Relaxed point defects in Fe6SnSi (P4/mmm)

Each is one defect in a periodic cell, named by the atoms that it adds and removes. Nearby atoms may have rearranged, and its site needn't be the most stable one. Unless it was free, the lattice is the bulk crystal's, which may come from another functional.

One Fe vacancy (Fe47Si8Sn8, net moment 117.3 μB), relaxed in r2SCAN:
63
Lattice="0 7.7467 -6.7541 7.7467 0 -6.7541 0 -7.7467 -6.7541" pbc="T T T"
Fe 5.74 1.937 -16.592
Fe 5.821 -0.093 -15.059
Fe 5.821 3.966 -15.059
Fe 5.933 -3.868 -15.041
Fe 3.873 -1.937 -15.043
Fe 1.813 -0.006 -15.041
Fe 3.75 1.937 -15.032
Fe 3.843 -0.002 -13.551
Si 5.774 1.937 -13.59
Si 5.872 -5.81 -13.476
Si 5.817 -1.978 -13.458
Si 1.93 -1.896 -13.458
Si 5.817 5.851 -13.458
Fe 0 0.141 -13.348
Fe 5.763 0.009 -12.012
Fe 3.828 1.937 -11.967
Fe 5.763 3.864 -12.012
Fe 5.744 -3.962 -11.917
Fe 3.873 -1.937 -11.947
Fe 2.003 0.088 -11.917
Fe 2.003 3.785 -11.917
Fe 5.827 -1.963 -10.215
Fe 1.92 -1.911 -10.215
Sn 0 0.134 -10.221
Fe 5.835 1.937 -10.223
Sn 0 3.74 -10.221
Fe 5.827 5.836 -10.215
Sn 3.821 -3.871 -10.083
Sn 3.926 -0.002 -10.083
Sn 3.926 3.875 -10.083
Sn 3.821 7.745 -10.083
Fe 2.007 1.937 -9.838
Fe 0 -5.81 -8.381
Fe 1.813 -3.868 -8.287
Fe 0 -1.978 -8.328
Fe 3.873 -1.937 -8.288
Fe 1.925 -0.093 -8.305
Fe 5.933 -0.006 -8.287
Fe 0 1.937 -8.269
Fe 3.997 1.937 -8.278
Fe 1.925 3.966 -8.305
Fe 0 5.851 -8.328
Fe 3.843 -3.871 -6.797
Fe 3.904 -0.002 -6.797
Si 1.973 1.937 -6.836
Fe 3.904 3.876 -6.797
Si 1.875 -5.81 -6.722
Si 1.93 -1.978 -6.704
Fe 0 -0.042 -6.746
Fe 0 3.915 -6.746
Fe 0 -4.015 -6.594
Fe 1.984 0.009 -5.258
Fe 0 1.937 -5.298
Fe 1.984 3.864 -5.258
Fe 0 -2.017 -5.21
Fe 3.873 -1.937 -5.193
Fe 5.744 0.088 -5.163
Fe 3.918 1.937 -5.212
Fe 0 5.89 -5.21
Fe 1.92 -1.963 -3.461
Sn 0 -0.011 -3.497
Fe 1.912 1.937 -3.469
Sn 0 3.884 -3.497

One Sn vacancy (Fe48Si8Sn7, net moment 122.2 μB), relaxed in r2SCAN:
63
Lattice="0 7.7467 -6.7541 7.7467 0 -6.7541 0 -7.7467 -6.7541" pbc="T T T"
Fe 7.741 1.816 -18.6
Fe 7.67 -0.078 -16.886
Fe 5.797 1.862 -16.886
Fe 7.741 1.816 -15.173
Fe 7.729 -5.764 -15.061
Fe 1.984 -0.019 -15.061
Fe 3.852 1.849 -15.073
Fe 5.804 3.807 -15.135
Fe 5.798 -3.787 -14.956
Fe 3.96 -1.949 -14.956
Fe 7.638 -1.91 -15.049
Fe 5.837 -0.109 -15.049
Fe 7.742 3.852 -13.624
Si 5.805 -5.821 -13.469
Si 1.926 -1.943 -13.469
Fe 7.746 -0.002 -13.466
Si 1.923 1.922 -13.489
Si 5.805 1.925 -13.549
Fe 3.857 -3.891 -13.387
Fe 7.742 -3.895 -13.395
Fe 3.853 -0.006 -13.395
Si 5.804 -1.944 -13.334
Fe 5.798 3.96 -12.063
Fe 3.875 1.997 -11.954
Fe 7.729 1.983 -11.958
Fe 7.638 5.837 -11.97
Fe 5.804 -3.94 -11.884
Fe 3.808 -1.944 -11.884
Fe 5.814 0.063 -11.916
Fe 1.817 -0.007 -11.846
Sn 3.824 -3.924 -10.132
Fe 1.863 -1.951 -10.132
Fe 5.806 -1.942 -10.132
Sn 3.857 0.032 -10.132
Fe 1.943 1.942 -10.132
Fe 5.803 1.986 -10.132
Sn 0.033 3.856 -10.132
Sn 7.635 3.947 -10.132
Sn 3.964 3.964 -10.132
Fe 1.987 5.803 -10.132
Sn 3.948 7.634 -10.132
Fe 3.808 -1.944 -8.38
Fe 1.817 -0.007 -8.419
Fe 1.849 -3.896 -8.319
Fe 5.814 0.063 -8.349
Fe 3.875 1.997 -8.311
Fe 1.998 3.874 -8.311
Fe 0.063 5.813 -8.349
Fe 3.857 -3.891 -6.878
Si 5.804 -1.944 -6.93
Fe 3.853 -0.006 -6.87
Si 1.926 -1.943 -6.795
Fe 7.746 -0.002 -6.799
Si 1.923 1.922 -6.776
Fe 3.96 -1.949 -5.308
Fe 1.998 -3.873 -5.2
Fe 0.063 -1.934 -5.162
Fe 5.837 -0.109 -5.215
Fe 1.984 -0.019 -5.204
Fe 3.852 1.849 -5.191
Fe 1.849 3.851 -5.191
Sn 0.02 0.019 -3.378
Fe 1.918 1.918 -3.378

One Si vacancy (Fe48Si7Sn8, net moment 121.6 μB), relaxed in r2SCAN:
63
Lattice="0 7.7467 -6.7541 7.7467 0 -6.7541 0 -7.7467 -6.7541" pbc="T T T"
Fe 5.837 -1.952 -16.798
Sn 7.743 3.873 -16.813
Fe 7.734 -5.887 -15.087
Fe 5.837 -3.894 -15.057
Fe 1.936 0.033 -15.054
Fe 5.843 0.036 -15.084
Fe 3.886 1.86 -15.087
Fe 5.783 3.853 -15.057
Fe 3.878 -1.923 -15.02
Fe 7.741 5.824 -15.02
Si 5.836 -1.933 -13.575
Si 5.806 -5.803 -13.501
Fe 3.889 -3.889 -13.507
Si 1.936 -1.938 -13.48
Fe 3.911 -0.006 -13.489
Si 5.813 1.943 -13.501
Fe 7.731 3.858 -13.507
Fe 3.93 -1.974 -11.957
Fe 5.818 -0.043 -11.971
Fe 1.936 0.087 -12.042
Fe 3.858 2.041 -12.017
Fe 7.69 5.773 -11.957
Fe 5.834 -3.831 -11.941
Fe 7.707 1.966 -11.912
Fe 5.786 3.916 -11.941
Fe 1.936 -1.871 -10.35
Fe 5.806 -5.792 -10.161
Sn 7.735 -0.061 -10.17
Sn 0.008 0.048 -10.213
Sn 3.865 0.048 -10.213
Fe 1.936 1.966 -10.239
Fe 5.814 1.954 -10.161
Sn 3.884 7.686 -10.17
Sn 3.877 3.873 -10.059
Sn 0.124 -3.861 -9.993
Sn 3.749 -3.861 -9.993
Fe 5.782 -1.952 -10.043
Fe 1.936 5.778 -9.983
Fe 0.061 -1.816 -8.345
Fe 3.812 -1.816 -8.345
Fe 1.936 0.016 -8.311
Fe 5.776 0.036 -8.33
Fe 0.043 1.893 -8.277
Fe 3.829 1.893 -8.277
Fe 1.936 3.802 -8.24
Fe 0.08 -3.817 -6.94
Fe 3.792 -3.817 -6.94
Fe 1.936 -5.726 -6.849
Si 1.936 -1.981 -6.839
Si 5.784 -1.933 -6.821
Fe 0.006 0.003 -6.688
Fe 3.867 0.003 -6.688
Fe 7.709 -0.006 -6.734
Si 1.936 1.9 -6.644
Fe 0.015 -5.706 -5.262
Fe 1.936 -3.801 -5.184
Fe 0 -2.038 -5.243
Fe 3.873 -2.038 -5.243
Fe 1.936 -0.144 -5.199
Fe 5.802 -0.043 -5.217
Fe 3.913 1.966 -5.157
Fe 1.936 3.871 -5.191
Fe 1.936 1.871 -3.488
